Relaxed point defects in BaCaSi (Pnma)

Each is one defect in a periodic cell, named by the atoms that it adds and removes. Nearby atoms may have rearranged, and its site needn't be the most stable one. Unless it was free, the lattice is the bulk crystal's, which may come from another functional.

One Si vacancy (Ba16Ca16Si15, charge +2), relaxed in r2SCAN+rVV10:
47
Lattice="-8.5308 0 9.0673 -8.5308 0 -9.0673 -8.5308 -10.1133 0" pbc="T T T"
Ca -15.856 -8.847 -8.388
Ba -13.087 -6.229 -7.419
Ba -8.77 -1.239 -6.154
Si -14.594 -8.845 -5.552
Si -14.666 -3.786 -5.519
Ca -11.582 -3.787 -5.201
Ca -14 -6.329 -3.835
Ca -14.001 -1.271 -3.845
Ca -5.474 -1.253 -3.835
Si -10.933 -6.332 -3.575
Si -10.943 -1.246 -3.55
Ba -16.814 -8.85 -3.026
Ba -16.823 -3.793 -2.938
Ba -8.301 -3.784 -2.944
Ba -21.169 -8.848 -1.594
Ba -12.549 -8.847 -1.584
Ba -12.573 -3.778 -1.604
Si -15.25 -6.347 -0.972
Si -6.657 -6.313 -0.979
Si -15.195 -1.258 -0.98
Si -6.708 -1.232 -0.962
Ca -18.27 -6.265 -0.752
Ca -9.725 -6.314 -0.698
Ca -9.735 -1.312 -0.74
Ca -15.768 -8.85 0.682
Ca -15.869 -3.798 0.658
Ca -7.331 -3.795 0.658
Si -10.391 -8.849 0.983
Si -18.925 -3.833 0.977
Si -10.392 -3.755 0.981
Ba -13.004 -6.313 1.581
Ba -13.095 -1.367 1.641
Ba -4.472 -1.265 1.587
Ba -8.76 -6.335 2.936
Ba -17.208 -6.229 2.959
Ba -8.677 -1.358 2.956
Si -14.667 -3.787 3.546
Si -14.694 -8.842 3.555
Ca -11.61 -8.84 3.845
Ca -20.105 -8.852 3.894
Ca -11.583 -3.796 3.868
Ca -14.014 -6.307 5.219
Si -10.957 -6.343 5.528
Si -10.93 -1.258 5.483
Ba -16.866 -8.848 6.134
Ba -12.582 -3.802 7.469
Ca -9.735 -1.267 8.364

One Ba vacancy (Ba15Ca16Si16, charge -2), relaxed in r2SCAN+rVV10:
47
Lattice="-8.5308 0 9.0673 -8.5308 0 -9.0673 -8.5308 -10.1133 0" pbc="T T T"
Ca -15.855 -8.851 -8.416
Ba -12.976 -6.338 -7.519
Ba -8.71 -1.099 -5.92
Si -14.571 -8.84 -5.659
Si -14.683 -3.863 -5.456
Ca -11.591 -3.866 -5.238
Ca -14.063 -1.283 -3.853
Ca -14.103 -6.456 -3.789
Ca -5.569 -1.123 -3.786
Si -10.934 -6.366 -3.555
Si -11.077 -1.359 -3.604
Ba -16.874 -3.751 -2.91
Ba -8.331 -3.835 -2.917
Ba -21.09 -8.846 -1.629
Ba -12.564 -8.84 -1.559
Ba -12.591 -3.793 -1.626
Si -6.701 -6.339 -0.999
Si -15.23 -1.235 -0.994
Ca -9.593 -1.052 -0.955
Ca -18.126 -6.523 -0.945
Si -15.095 -6.19 -0.865
Si -6.56 -1.386 -0.87
Ca -9.748 -6.32 -0.636
Ca -15.81 -8.852 0.478
Ca -7.338 -3.857 0.732
Ca -15.873 -3.726 0.736
Si -18.901 -8.853 0.95
Si -18.917 -3.849 0.922
Si -10.382 -3.745 0.928
Si -10.395 -8.855 1.026
Ba -12.982 -1.253 1.543
Ba -12.982 -6.279 1.684
Ba -4.452 -1.307 1.689
Ba -17.282 -6.348 2.801
Ba -8.763 -1.235 2.801
Ba -8.715 -6.462 3.122
Si -14.661 -8.842 3.518
Si -14.684 -3.705 3.611
Ca -20.122 -8.847 3.838
Ca -11.604 -3.718 3.836
Ca -11.551 -8.846 3.938
Ca -14.054 -6.3 5.213
Si -11.073 -6.23 5.458
Si -10.933 -1.225 5.51
Ba -16.869 -8.856 6.096
Ba -12.587 -3.787 7.443
Ca -9.75 -1.259 8.438

One Ca vacancy (Ba16Ca15Si16, charge -2), relaxed in r2SCAN+rVV10:
47
Lattice="-8.5308 0 9.0673 -8.5308 0 -9.0673 -8.5308 -10.1133 0" pbc="T T T"
Ba -13.188 -6.485 -7.47
Ba -8.578 -0.966 -6.413
Si -14.626 -3.826 -5.547
Si -14.577 -8.85 -5.279
Ca -11.548 -3.8 -5.295
Ca -14.005 -1.331 -3.874
Ca -13.982 -6.293 -3.808
Ca -5.451 -1.291 -3.804
Si -10.912 -1.261 -3.61
Si -10.909 -6.286 -3.546
Ba -16.859 -3.875 -3.005
Ba -8.323 -3.708 -2.995
Ba -16.858 -8.858 -2.881
Ba -12.608 -8.844 -1.679
Ba -21.229 -8.85 -1.585
Ba -12.58 -3.768 -1.589
Si -6.647 -6.135 -1.056
Si -15.176 -1.449 -1.055
Si -15.229 -6.355 -0.943
Si -6.691 -1.227 -0.938
Ca -18.308 -6.332 -0.666
Ca -9.719 -6.28 -0.714
Ca -9.77 -1.256 -0.66
Ca -15.84 -8.856 0.731
Ca -15.865 -3.847 0.671
Ca -7.335 -3.742 0.689
Si -10.599 -8.856 0.928
Si -18.913 -3.8 0.935
Si -18.964 -8.856 0.976
Si -10.382 -3.794 0.952
Ba -12.983 -6.33 1.581
Ba -4.445 -1.266 1.581
Ba -13.182 -1.121 1.591
Ba -8.607 -6.607 2.681
Ba -17.272 -6.343 2.987
Ba -8.739 -1.22 3
Si -14.631 -3.741 3.522
Si -14.735 -8.844 3.663
Ca -11.556 -3.789 3.778
Ca -11.646 -8.853 3.857
Ca -20.055 -8.843 3.921
Ca -13.999 -6.256 5.193
Si -10.909 -6.345 5.45
Si -10.916 -1.309 5.517
Ba -16.687 -8.844 6.551
Ba -12.587 -3.816 7.48
Ca -9.722 -1.299 8.346

One interstitial Si atom (Ba16Ca16Si17, charge +2), loosely relaxed in r2SCAN+rVV10:
49
Lattice="-8.5308 0 9.0673 -8.5308 0 -9.0673 -8.5308 -10.1133 0" pbc="T T T"
Ca -15.92 -8.767 -8.449
Ba -13.054 -6.258 -7.478
Ba -8.775 -1.23 -6.239
Si -14.696 -8.806 -5.527
Si -14.678 -3.792 -5.53
Ca -11.58 -3.789 -5.203
Ca -14.009 -6.336 -3.857
Ca -5.406 -1.241 -3.893
Ca -14.012 -1.256 -3.845
Si -10.906 -6.303 -3.594
Si -10.918 -1.277 -3.583
Ba -8.245 -3.791 -3.141
Ba -16.834 -8.9 -2.931
Ba -16.802 -3.795 -2.906
Ba -12.569 -8.888 -1.652
Ba -12.677 -3.796 -1.651
Ba -21.1 -8.818 -1.637
Si -15.226 -6.373 -1.035
Si -6.752 -6.226 -1.02
Si -6.752 -1.359 -1.027
Si -15.235 -1.186 -1.028
Ca -18.25 -6.3 -0.702
Ca -9.82 -6.306 -0.747
Ca -9.826 -1.296 -0.748
Ca -15.905 -8.934 0.611
Ca -15.72 -3.786 0.604
Ca -7.414 -3.802 0.701
Si -10.396 -8.852 0.954
Si -18.907 -8.849 0.952
Si -18.864 -3.787 1.008
Si -10.581 -3.801 1.167
Ba -13.086 -6.846 1.524
Si -12.913 -3.79 1.533
Ba -13.071 -0.728 1.506
Ba -4.528 -1.329 1.591
Ba -17.298 -6.346 2.822
Ba -8.756 -6.37 3.013
Ba -8.762 -1.209 2.996
Si -14.336 -3.809 3.432
Si -14.683 -8.897 3.543
Ca -11.56 -8.903 3.873
Ca -20.088 -8.78 3.873
Ca -11.413 -3.798 4.091
Ca -13.944 -6.356 5.194
Si -10.939 -1.202 5.549
Si -10.943 -6.39 5.565
Ba -16.829 -8.815 6.115
Ba -12.591 -3.79 7.553
Ca -9.72 -1.274 8.36

One interstitial Si atom (Ba16Ca16Si17, charge +4), loosely relaxed in r2SCAN+rVV10:
49
Lattice="-8.5308 0 9.0673 -8.5308 0 -9.0673 -8.5308 -10.1133 0" pbc="T T T"
Ca -15.708 -8.846 -8.255
Ba -12.993 -6.382 -7.377
Ba -8.577 -1.266 -5.781
Si -14.626 -3.737 -5.467
Si -14.605 -8.757 -5.421
Ca -11.503 -3.747 -5.172
Ca -5.422 -1.259 -3.877
Ca -14.047 -6.132 -3.843
Ca -13.978 -1.275 -3.774
Si -10.894 -6.257 -3.542
Si -10.935 -1.279 -3.463
Ba -16.81 -8.769 -2.892
Ba -8.271 -3.888 -2.874
Ba -17.004 -3.607 -2.772
Ba -12.775 -8.433 -1.7
Ba -21.002 -8.855 -1.559
Ba -12.481 -3.802 -1.54
Ca -2.987 -1.245 -1.129
Si -6.402 -1.262 -0.967
Si -6.611 -6.39 -0.906
Si -15.149 -6.265 -0.902
Si -15.23 -1.266 -0.798
Ca -9.62 -6.364 -0.669
Ca -18.164 -6.29 -0.676
Ca -9.582 -1.27 -0.711
Si -17.421 -1.271 0.071
Si -18.68 -3.298 0.645
Si -10.145 -9.351 0.682
Ca -15.769 -8.857 0.702
Ca -7.225 -3.816 0.702
Ca -15.708 -3.805 0.809
Si -18.833 -8.797 0.966
Si -10.288 -3.862 0.964
Ba -12.991 -6.295 1.712
Ba -12.755 -1.263 1.695
Ba -4.56 -1.281 1.82
Ba -8.679 -1.269 2.867
Ba -17.158 -6.444 3.007
Ba -8.636 -6.198 3.012
Si -14.617 -8.92 3.595
Si -14.608 -3.899 3.645
Ca -11.538 -3.876 3.845
Ca -11.489 -8.925 3.874
Ca -20.07 -8.777 3.857
Ca -14.044 -6.532 5.236
Si -10.961 -1.282 5.158
Si -10.905 -6.408 5.514
Ba -16.996 -9.06 6.289
Ba -12.767 -4.189 7.331

One interstitial Si atom (Ba16Ca16Si17, charge -2), loosely relaxed in r2SCAN+rVV10:
49
Lattice="-8.5308 0 9.0673 -8.5308 0 -9.0673 -8.5308 -10.1133 0" pbc="T T T"
Ca -15.844 -8.92 -8.505
Ba -13.07 -6.36 -7.439
Ba -8.68 -1.3 -6.149
Si -14.69 -3.811 -5.488
Si -14.723 -8.825 -5.426
Ca -11.625 -3.794 -5.171
Ca -13.895 -1.161 -4.244
Ca -14.049 -6.274 -3.766
Ca -5.576 -1.296 -3.716
Si -11.038 -6.292 -3.493
Si -10.93 -1.247 -3.535
Ba -16.882 -8.891 -2.909
Ba -8.386 -3.815 -2.862
Ba -16.784 -3.684 -2.684
Si -15.374 -0.689 -1.894
Ba -21.174 -8.924 -1.595
Ba -12.616 -8.819 -1.572
Ba -12.83 -3.525 -1.537
Si -15.267 -6.385 -0.954
Si -6.688 -6.274 -0.919
Si -6.732 -1.263 -0.92
Ca -18.332 -6.391 -0.668
Ca -9.762 -6.303 -0.654
Ca -9.761 -1.268 -0.606
Si -15.288 -1.747 0.099
Ca -15.889 -8.868 0.714
Ca -7.345 -3.747 0.746
Si -10.376 -8.838 0.959
Si -19.011 -3.88 1.009
Si -10.413 -3.789 1.021
Si -18.96 -8.889 1.094
Ca -15.949 -4.212 1.069
Ba -4.396 -1.295 1.44
Ba -12.986 -6.288 1.542
Ba -12.867 -1.346 1.99
Ba -8.685 -6.327 2.947
Ba -17.422 -6.414 3.018
Ba -8.726 -1.286 3.154
Si -14.574 -8.741 3.398
Ca -11.529 -8.809 3.803
Si -14.641 -3.873 3.804
Ca -20.254 -8.831 3.941
Ca -11.549 -3.892 3.954
Ca -13.999 -6.39 5.267
Si -10.911 -6.365 5.549
Si -11.078 -1.275 5.55
Ba -16.953 -8.669 5.838
Ba -12.602 -3.846 7.464
Ca -9.636 -1.189 8.338

One interstitial Si atom (Ba16Ca16Si17, charge +3, atomic moments summing to 0.3 μB), loosely relaxed in r2SCAN+rVV10:
49
Lattice="-8.5308 0 9.0673 -8.5308 0 -9.0673 -8.5308 -10.1133 0" pbc="T T T"
Ca -15.715 -8.871 -8.236
Ba -12.992 -6.379 -7.373
Ba -8.601 -1.263 -5.831
Si -14.622 -3.742 -5.486
Si -14.597 -8.753 -5.405
Ca -11.501 -3.752 -5.184
Ca -5.434 -1.265 -3.872
Ca -14.057 -6.118 -3.837
Ca -13.981 -1.275 -3.791
Si -10.902 -6.247 -3.549
Si -10.935 -1.28 -3.468
Ba -16.82 -8.78 -2.886
Ba -8.286 -3.877 -2.882
Ba -17.01 -3.54 -2.727
Ba -12.791 -8.442 -1.729
Ba -21.016 -8.876 -1.56
Ba -12.497 -3.779 -1.544
Ca -2.94 -1.249 -1.125
Si -6.411 -1.259 -0.961
Si -6.613 -6.399 -0.899
Si -15.146 -6.252 -0.89
Si -15.161 -1.269 -0.807
Ca -9.627 -6.384 -0.677
Ca -18.16 -6.264 -0.673
Ca -9.585 -1.268 -0.712
Si -17.409 -1.271 0.014
Si -10.16 -9.33 0.701
Ca -15.764 -8.847 0.7
Ca -7.225 -3.818 0.698
Si -18.692 -3.321 0.66
Ca -15.713 -3.786 0.835
Si -18.83 -8.796 0.961
Si -10.288 -3.863 0.956
Ba -12.992 -6.308 1.709
Ba -12.759 -1.268 1.717
Ba -4.539 -1.28 1.811
Ba -8.664 -1.27 2.861
Ba -17.159 -6.445 3.02
Ba -8.63 -6.2 3.007
Si -14.614 -8.917 3.579
Si -14.597 -3.905 3.664
Ca -11.527 -3.887 3.849
Ca -11.492 -8.918 3.876
Ca -20.059 -8.768 3.861
Si -10.969 -1.281 5.14
Ca -14.051 -6.543 5.238
Si -10.902 -6.409 5.518
Ba -17.006 -9.121 6.337
Ba -12.779 -4.184 7.322

One interstitial Si atom (Ba16Ca16Si17, charge -1, atomic moments summing to 0.3 μB), relaxed in r2SCAN+rVV10:
49
Lattice="-8.5308 0 9.0673 -8.5308 0 -9.0673 -8.5308 -10.1133 0" pbc="T T T"
Ca -15.88 -8.912 -8.484
Ba -13.077 -6.357 -7.443
Ba -8.694 -1.291 -6.108
Si -14.691 -3.818 -5.494
Si -14.71 -8.836 -5.45
Ca -11.619 -3.789 -5.179
Ca -13.901 -1.181 -4.238
Ca -14.047 -6.283 -3.784
Ca -5.546 -1.287 -3.713
Si -11.035 -6.292 -3.502
Si -10.951 -1.248 -3.524
Ba -16.867 -8.883 -2.909
Ba -8.37 -3.8 -2.871
Ba -16.79 -3.735 -2.717
Si -15.382 -0.713 -1.846
Ba -21.153 -8.892 -1.595
Ba -12.612 -8.801 -1.569
Ba -12.825 -3.551 -1.535
Si -15.255 -6.385 -0.958
Si -6.695 -6.293 -0.941
Si -6.728 -1.265 -0.921
Ca -18.32 -6.381 -0.665
Ca -9.773 -6.289 -0.654
Ca -9.765 -1.273 -0.625
Si -15.322 -1.762 0.119
Ca -15.883 -8.858 0.715
Ca -7.344 -3.764 0.732
Si -10.393 -8.834 0.968
Si -18.958 -3.856 1.004
Si -10.417 -3.785 1.023
Si -18.965 -8.89 1.074
Ca -15.916 -4.242 1.098
Ba -4.416 -1.263 1.449
Ba -12.972 -6.307 1.559
Ba -12.878 -1.349 1.956
Ba -17.447 -6.414 3.021
Ba -8.695 -6.331 2.958
Ba -8.731 -1.287 3.091
Si -14.585 -8.754 3.42
Ca -11.539 -8.81 3.818
Si -14.62 -3.852 3.804
Ca -20.246 -8.832 3.916
Ca -11.546 -3.889 3.952
Ca -13.992 -6.377 5.257
Si -11.032 -1.27 5.549
Si -10.907 -6.363 5.557
Ba -16.975 -8.643 5.845
Ba -12.602 -3.845 7.47
Ca -9.685 -1.188 8.37

One interstitial Ba atom (Ba17Ca16Si16, charge +2), relaxed in r2SCAN+rVV10:
49
Lattice="-8.5308 0 9.0673 -8.5308 0 -9.0673 -8.5308 -10.1133 0" pbc="T T T"
Ca -15.889 -8.831 -8.393
Ba -13.04 -6.29 -7.458
Ba -8.651 -1.195 -6.129
Si -14.648 -8.784 -5.458
Si -14.611 -3.787 -5.45
Ca -11.483 -3.778 -5.429
Ca -14.014 -6.307 -3.817
Ca -14.026 -1.269 -3.813
Ca -5.464 -1.248 -3.839
Si -10.85 -6.319 -3.616
Si -10.854 -1.28 -3.613
Ba -16.824 -8.851 -2.888
Ba -16.824 -3.802 -2.928
Ba -8.266 -3.783 -2.883
Ba -12.284 -3.799 -2.203
Ba -21.125 -8.841 -1.617
Ba -12.589 -8.844 -1.646
Si -6.68 -6.344 -0.975
Si -6.682 -1.239 -0.973
Si -15.182 -6.244 -0.855
Si -15.194 -1.346 -0.847
Ca -18.357 -6.342 -0.734
Ca -9.751 -6.326 -0.684
Ca -9.762 -1.254 -0.67
Ca -15.877 -8.868 0.689
Ca -16.383 -3.796 0.706
Ba -13.488 -3.804 0.718
Ca -7.268 -3.792 0.705
Si -19.169 -3.81 0.836
Si -10.341 -3.805 0.945
Si -10.385 -8.908 0.964
Si -18.913 -8.813 0.973
Ba -4.505 -1.291 1.591
Ba -12.86 -6.82 1.745
Ba -12.908 -0.783 1.754
Ba -17.188 -6.372 2.931
Ba -8.722 -6.309 2.942
Ba -8.726 -1.279 2.937
Si -14.656 -8.91 3.601
Si -14.705 -3.778 3.594
Ca -11.501 -8.959 3.927
Ca -20.018 -8.749 3.907
Ca -11.555 -3.793 3.873
Ca -14 -6.344 5.21
Si -10.945 -6.361 5.462
Si -10.944 -1.239 5.467
Ba -16.825 -8.858 6.169
Ba -12.65 -3.796 7.378
Ca -9.822 -1.251 8.327

One interstitial Ca atom (Ba16Ca17Si16, charge +2), relaxed in r2SCAN+rVV10:
49
Lattice="-8.5308 0 9.0673 -8.5308 0 -9.0673 -8.5308 -10.1133 0" pbc="T T T"
Ca -15.868 -8.828 -8.387
Ba -13.059 -6.279 -7.473
Ba -8.673 -1.204 -6.152
Si -14.653 -8.783 -5.459
Si -14.651 -3.784 -5.48
Ca -11.523 -3.784 -5.387
Ca -14.01 -6.312 -3.821
Ca -14.012 -1.268 -3.818
Ca -5.451 -1.254 -3.837
Si -10.865 -6.3 -3.608
Si -10.864 -1.289 -3.612
Ba -8.249 -3.787 -2.959
Ba -16.821 -8.856 -2.902
Ba -16.802 -3.8 -2.904
Ba -12.355 -3.792 -2.067
Ba -12.581 -8.858 -1.642
Ba -21.119 -8.836 -1.616
Si -6.698 -6.327 -0.992
Si -6.704 -1.253 -0.986
Si -15.083 -6.176 -0.796
Si -15.096 -1.406 -0.793
Ca -18.314 -6.322 -0.717
Ca -9.772 -6.318 -0.691
Ca -9.787 -1.262 -0.684
Ca -15.857 -8.87 0.69
Ca -16.293 -3.801 0.714
Ca -7.358 -3.796 0.674
Ca -13.447 -3.787 0.796
Si -19.118 -3.805 0.877
Si -10.495 -3.801 0.918
Si -10.371 -8.903 0.952
Si -18.897 -8.81 0.963
Ba -4.519 -1.304 1.579
Ba -12.893 -6.786 1.739
Ba -12.928 -0.803 1.745
Ba -17.198 -6.371 2.92
Ba -8.72 -6.327 2.948
Ba -8.725 -1.255 2.949
Si -14.628 -3.78 3.487
Si -14.659 -8.909 3.608
Ca -11.506 -8.958 3.91
Ca -20.028 -8.737 3.9
Ca -11.553 -3.795 3.86
Ca -13.986 -6.338 5.212
Si -10.927 -6.363 5.482
Si -10.93 -1.236 5.482
Ba -16.815 -8.859 6.168
Ba -12.624 -3.788 7.411
Ca -9.782 -1.268 8.345

Si in place of one Ba atom (Ba15Ca16Si17, charge +2), loosely relaxed in r2SCAN+rVV10:
48
Lattice="-8.5308 0 9.0673 -8.5308 0 -9.0673 -8.5308 -10.1133 0" pbc="T T T"
Ca -15.864 -8.849 -8.337
Ba -12.955 -6.219 -7.542
Ba -8.733 -1.136 -5.823
Si -14.708 -3.769 -5.571
Ca -11.604 -3.773 -5.315
Si -14.816 -8.842 -4.899
Ca -13.97 -6.195 -3.862
Ca -5.441 -1.372 -3.871
Ca -14.105 -1.292 -3.908
Si -11.133 -1.373 -3.613
Si -10.926 -6.306 -3.55
Ba -16.961 -3.706 -2.958
Ba -8.409 -3.859 -2.944
Si -15.474 -8.846 -2.537
Ba -21.253 -8.852 -1.655
Ba -12.534 -3.728 -1.656
Ba -12.286 -8.836 -1.606
Si -6.7 -0.852 -1.259
Si -15.204 -6.738 -1.227
Ca -18.253 -6.677 -1.027
Si -6.701 -6.298 -0.951
Si -15.228 -1.272 -0.952
Ca -9.731 -0.916 -1.018
Ca -9.725 -6.309 -0.551
Ca -15.956 -8.854 0.7
Ca -15.939 -3.789 0.702
Ca -7.405 -3.818 0.731
Si -18.926 -3.902 0.87
Si -10.391 -3.678 0.871
Si -19.111 -8.85 1.009
Si -10.322 -8.855 1.124
Ba -12.951 -1.367 1.515
Ba -13.008 -6.41 1.592
Ba -4.472 -1.186 1.585
Ba -17.397 -6.328 2.862
Ba -8.87 -1.234 2.869
Ba -8.738 -6.452 3.264
Si -14.676 -8.848 3.512
Si -14.715 -3.797 3.484
Ca -11.615 -3.809 3.739
Ca -20.181 -8.843 3.887
Ca -11.531 -8.856 3.996
Ca -14.111 -6.295 5.155
Si -11.143 -6.205 5.451
Si -10.925 -1.279 5.515
Ba -16.864 -8.846 6.12
Ba -12.536 -3.854 7.399
Ca -9.724 -1.266 8.512

Si in place of one Ba atom (Ba15Ca16Si17, charge -2), loosely relaxed in r2SCAN+rVV10:
48
Lattice="-8.5308 0 9.0673 -8.5308 0 -9.0673 -8.5308 -10.1133 0" pbc="T T T"
Ca -15.894 -8.779 -8.39
Ba -12.901 -6.264 -7.511
Si -14.504 -8.773 -5.666
Ba -8.68 -0.95 -5.738
Si -14.732 -3.788 -5.427
Ca -11.615 -3.777 -5.17
Ca -5.427 -1.223 -3.905
Ca -14.109 -6.384 -3.82
Ca -14.136 -1.237 -3.808
Si -10.934 -6.306 -3.582
Si -11.162 -1.279 -3.486
Ba -8.301 -3.661 -2.997
Ba -16.966 -3.818 -2.713
Si -7.757 -0.072 -2.552
Ca -17.745 -7.538 -1.754
Ba -21.227 -8.764 -1.586
Ba -12.621 -8.779 -1.59
Ba -12.647 -3.776 -1.571
Si -6.686 -6.266 -0.983
Si -15.265 -1.172 -0.966
Si -15.133 -6.199 -0.867
Si -6.56 -1.347 -0.922
Ca -9.751 -6.223 -0.692
Ca -9.834 -1.13 -0.735
Ca -15.854 -8.931 0.541
Ca -7.316 -3.803 0.718
Ca -15.949 -3.603 0.774
Si -10.357 -3.716 0.947
Si -18.957 -8.84 0.959
Si -10.434 -8.728 1.033
Si -18.976 -3.56 1.086
Ba -13.016 -1.201 1.512
Ba -13.024 -6.268 1.68
Ba -4.456 -1.253 1.716
Ba -17.37 -6.272 2.499
Ba -8.757 -1.249 2.939
Ba -8.746 -6.341 3.025
Si -14.705 -8.815 3.535
Si -14.654 -3.696 3.525
Ca -20.078 -8.807 3.844
Ca -11.596 -3.707 3.795
Ca -11.622 -8.796 3.934
Ca -14.126 -6.225 5.167
Si -11.087 -6.218 5.376
Si -10.919 -1.23 5.551
Ba -16.907 -8.744 6.092
Ba -12.422 -3.899 7.512
Ca -9.772 -1.118 8.505

Si in place of one Ba atom (Ba15Ca16Si17, charge -4), loosely relaxed in r2SCAN+rVV10:
48
Lattice="-8.5308 0 9.0673 -8.5308 0 -9.0673 -8.5308 -10.1133 0" pbc="T T T"
Ca -15.941 -8.852 -8.362
Ba -12.951 -6.328 -7.545
Ba -8.715 -1.187 -6.008
Si -14.54 -8.85 -5.598
Si -14.76 -3.919 -5.399
Ca -11.69 -3.926 -5.171
Ca -19.672 -8.859 -4.931
Si -16.338 -8.914 -3.931
Ca -14.141 -1.324 -3.833
Ca -14.254 -6.468 -3.666
Ca -5.722 -1.112 -3.698
Si -11.192 -1.453 -3.605
Si -10.946 -6.388 -3.541
Ba -16.976 -3.681 -2.892
Ba -8.453 -3.822 -2.816
Ca -9.124 -0.385 -1.724
Ba -21.216 -8.884 -1.626
Ba -12.703 -8.851 -1.592
Ba -12.541 -3.772 -1.503
Ca -17.862 -6.836 -1.347
Si -6.758 -6.371 -0.933
Si -15.257 -1.217 -0.937
Si -14.984 -6.127 -0.663
Ca -9.82 -6.38 -0.594
Si -6.48 -1.434 -0.649
Ca -15.708 -8.833 0.666
Si -18.888 -8.823 0.841
Ca -7.386 -3.911 0.775
Ca -15.874 -3.697 0.769
Si -10.463 -8.875 1.012
Si -18.962 -3.773 1.013
Si -10.445 -3.934 1.105
Ba -12.917 -1.26 1.56
Ba -12.905 -6.355 1.879
Ba -4.392 -1.262 1.872
Ba -8.826 -1.295 2.551
Ba -17.308 -6.277 2.667
Ba -8.727 -6.429 3.144
Si -14.688 -8.855 3.629
Si -14.778 -3.68 3.697
Ca -20.081 -8.833 3.865
Ca -11.709 -3.691 3.917
Ca -14.155 -6.284 5.263
Si -11.216 -6.145 5.5
Si -10.934 -1.204 5.499
Ba -16.933 -8.862 6.096
Ba -12.598 -3.786 7.539
Ca -9.821 -1.23 8.469

Si in place of one Ba atom (Ba15Ca16Si17, charge +1, atomic moments summing to 0.3 μB), relaxed in r2SCAN+rVV10:
48
Lattice="-8.5308 0 9.0673 -8.5308 0 -9.0673 -8.5308 -10.1133 0" pbc="T T T"
Ca -15.863 -8.855 -8.313
Ba -12.937 -6.219 -7.547
Ba -8.723 -1.136 -5.832
Si -14.714 -3.786 -5.566
Ca -11.608 -3.788 -5.301
Si -14.827 -8.843 -4.891
Ca -14.116 -1.3 -3.901
Ca -13.967 -6.213 -3.833
Ca -5.442 -1.357 -3.843
Si -10.906 -6.316 -3.565
Si -11.147 -1.377 -3.634
Ba -8.417 -3.868 -2.937
Ba -16.963 -3.711 -2.947
Si -15.695 -8.848 -2.495
Ba -21.271 -8.843 -1.656
Ba -12.387 -8.84 -1.616
Ba -12.511 -3.726 -1.641
Si -15.155 -6.655 -1.155
Si -6.621 -0.931 -1.171
Ca -18.184 -6.774 -1.118
Ca -9.642 -0.796 -1.13
Si -6.7 -6.308 -0.94
Si -15.228 -1.269 -0.94
Ca -9.734 -6.329 -0.562
Ca -15.921 -8.854 0.697
Ca -15.939 -3.802 0.684
Ca -7.405 -3.786 0.702
Si -18.935 -3.876 0.882
Si -10.397 -3.718 0.893
Si -19.105 -8.851 0.994
Si -10.333 -8.856 1.112
Ba -12.927 -1.368 1.516
Ba -12.992 -6.377 1.614
Ba -4.459 -1.211 1.62
Ba -17.398 -6.337 2.822
Ba -8.862 -1.233 2.819
Ba -8.731 -6.446 3.245
Si -14.677 -8.845 3.526
Si -14.722 -3.788 3.489
Ca -11.617 -3.793 3.758
Ca -20.183 -8.842 3.897
Ca -11.536 -8.852 3.987
Ca -14.122 -6.29 5.163
Si -11.153 -6.203 5.433
Si -10.91 -1.273 5.495
Ba -16.887 -8.847 6.111
Ba -12.52 -3.847 7.404
Ca -9.731 -1.253 8.504

Si in place of one Ba atom (Ba15Ca16Si17, charge -1, atomic moments summing to 0.3 μB), relaxed in r2SCAN+rVV10:
48
Lattice="-8.5308 0 9.0673 -8.5308 0 -9.0673 -8.5308 -10.1133 0" pbc="T T T"
Ca -15.896 -8.799 -8.372
Ba -12.904 -6.252 -7.501
Ba -8.718 -0.983 -5.778
Si -14.548 -8.822 -5.574
Si -14.734 -3.796 -5.452
Ca -11.629 -3.786 -5.176
Ca -5.393 -1.257 -3.912
Ca -14.103 -6.373 -3.805
Ca -14.134 -1.246 -3.828
Si -10.93 -6.313 -3.583
Si -11.16 -1.295 -3.513
Ba -8.358 -3.745 -2.993
Ba -16.964 -3.797 -2.752
Si -16.171 -9.941 -2.469
Ca -17.801 -7.426 -1.672
Ba -21.244 -8.771 -1.597
Ba -12.61 -8.772 -1.601
Ba -12.635 -3.784 -1.573
Si -6.688 -6.266 -0.971
Si -6.552 -1.31 -1.004
Si -15.26 -1.177 -0.965
Si -15.126 -6.212 -0.872
Ca -9.8 -1.11 -0.805
Ca -9.758 -6.245 -0.667
Ca -15.85 -8.89 0.583
Ca -7.324 -3.8 0.711
Ca -15.961 -3.623 0.763
Si -18.968 -8.85 0.948
Si -10.351 -3.702 0.927
Si -10.427 -8.751 1.037
Si -18.988 -3.58 1.081
Ba -13.011 -1.225 1.515
Ba -13.018 -6.279 1.679
Ba -4.419 -1.24 1.699
Ba -17.388 -6.265 2.545
Ba -8.777 -1.253 2.932
Ba -8.759 -6.345 3.039
Si -14.706 -8.818 3.527
Si -14.674 -3.709 3.533
Ca -11.591 -3.714 3.789
Ca -20.073 -8.823 3.854
Ca -11.613 -8.802 3.937
Ca -14.12 -6.237 5.168
Si -11.094 -6.213 5.371
Si -10.906 -1.232 5.546
Ba -16.9 -8.765 6.092
Ba -12.416 -3.904 7.49
Ca -9.769 -1.136 8.501
